Relaxed surfaces of AlRu3 (P63/mmc)

Miller indices refer to the conventional cell with roughly a = 5.4 Å, c = 4.3 Å. A slab's termination, or an adsorbate's site, needn't be the most stable one. Unless it was free, the lattice is the bulk crystal's, which may come from another functional.

A (0001) slab (6 Al and 18 Ru atoms, net moment 10 μB), relaxed in r2SCAN:
24
Lattice="5.4 0 0 -2.7 4.6765 0 0 0 25.311" pbc="T T F"
Al 0 3.118 7.084
Ru 1.338 0.773 7.304
Ru 4.062 0.773 7.304
Ru 2.7 3.131 7.304
Ru 0 1.617 9.387
Al 2.7 1.559 9.386
Ru -1.3 3.868 9.387
Ru 1.3 3.868 9.387
Ru 1.364 0.788 11.538
Ru 4.036 0.788 11.538
Ru 2.7 3.101 11.538
Al 0 3.118 11.612
Al 2.7 1.559 13.699
Ru 0 1.575 13.773
Ru -1.336 3.889 13.773
Ru 1.336 3.889 13.773
Ru 1.4 0.808 15.924
Ru 4 0.808 15.924
Al 0 3.118 15.925
Ru 2.7 3.06 15.924
Ru 0 1.545 18.007
Ru -1.362 3.904 18.007
Ru 1.362 3.904 18.007
Al 2.7 1.559 18.227

A (10-10) slab (6 Al and 18 Ru atoms, net moment 14.2 μB), relaxed in r2SCAN:
24
Lattice="4.3564 0 0 0 5.4 0 0 0 26.9445" pbc="T T F"
Al 3.267 0 7.256
Ru 3.267 2.7 7.407
Ru 1.089 1.293 7.99
Ru 1.089 4.107 7.99
Ru 3.267 1.32 9.605
Ru 3.267 4.08 9.605
Ru 1.089 2.7 10.311
Al 1.089 0 10.385
Ru 3.267 0 11.921
Al 3.267 2.7 11.896
Ru 1.089 1.399 12.679
Ru 1.089 4.001 12.679
Ru 3.267 1.399 14.266
Ru 3.267 4.001 14.266
Ru 1.089 0 15.023
Al 1.089 2.7 15.048
Al 3.267 0 16.559
Ru 3.267 2.7 16.634
Ru 1.089 1.32 17.339
Ru 1.089 4.08 17.339
Ru 3.267 1.293 18.954
Ru 3.267 4.107 18.954
Ru 1.089 2.7 19.537
Al 1.089 0 19.689

A (20-21) slab (10 Al and 30 Ru atoms, net moment 13.1 μB), relaxed in r2SCAN:
40
Lattice="5.4 0 0 2.7 9.8885 0 0 0 23.0281" pbc="T T F"
Al 2.7 3.909 7.235
Ru 5.4 4.156 7.29
Al 5.4 1.445 7.402
Ru 3.908 8.948 7.361
Ru 6.892 8.948 7.361
Ru 2.7 1.275 7.525
Ru 4.004 6.306 7.636
Ru 6.796 6.306 7.636
Ru 1.296 2.939 9.258
Ru 4.104 2.939 9.258
Ru 5.4 7.89 9.274
Al 2.7 7.87 9.404
Ru 1.268 0.329 9.554
Ru 4.132 0.329 9.554
Ru 2.7 5.254 9.585
Al 5.4 5.252 9.659
Ru 2.7 1.835 11.323
Al 5.4 1.823 11.418
Ru 4.073 6.801 11.358
Ru 6.727 6.801 11.358
Al 5.4 9.107 11.61
Ru 1.327 4.13 11.67
Ru 4.073 4.13 11.67
Ru 2.7 9.095 11.705
Ru 2.7 5.676 13.443
Al 5.4 5.679 13.369
Ru 1.432 0.713 13.474
Ru 3.968 0.713 13.474
Al 2.7 3.061 13.624
Ru 5.4 3.041 13.754
Ru 4.104 7.992 13.77
Ru 6.696 7.992 13.77
Ru 1.396 4.625 15.392
Ru 4.004 4.625 15.392
Ru 2.7 9.655 15.503
Al 5.4 9.485 15.626
Ru 1.492 1.982 15.667
Ru 3.908 1.982 15.667
Ru 5.4 6.774 15.738
Al 2.7 7.021 15.793

A (11-20) slab (8 Al and 24 Ru atoms, net moment 20.8 μB), relaxed in r2SCAN with the first 12 atoms held:
32
Lattice="4.3564 0 0 0 9.3531 0 0 0 25.2665" pbc="T T F"
Ru 1.089 1.586 11.283
Al 3.267 3.118 11.283
Al 1.089 6.235 11.283
Ru 3.267 7.767 11.283
Ru 1.089 3.884 12.61
Ru 3.267 5.469 12.61
Ru 3.267 0.793 12.657
Ru 1.089 8.56 12.657
Al 1.089 1.559 13.983
Ru 3.267 3.091 13.983
Ru 1.089 6.262 13.983
Al 3.267 7.794 13.983
Ru 1.089 3.911 7.419
Ru 3.267 5.443 7.419
Al 1.089 1.529 8.626
Ru 3.267 3.063 8.597
Ru 1.089 6.29 8.597
Al 3.267 7.824 8.626
Ru 3.267 0.807 9.818
Ru 1.089 8.547 9.818
Ru 1.089 3.921 9.982
Ru 3.267 5.432 9.982
Ru 3.267 0.755 15.285
Ru 1.089 8.598 15.285
Ru 1.089 3.87 15.448
Ru 3.267 5.483 15.448
Al 3.267 3.148 16.64
Al 1.089 6.205 16.64
Ru 1.089 1.614 16.669
Ru 3.267 7.739 16.669
Ru 3.267 0.766 17.847
Ru 1.089 8.587 17.847
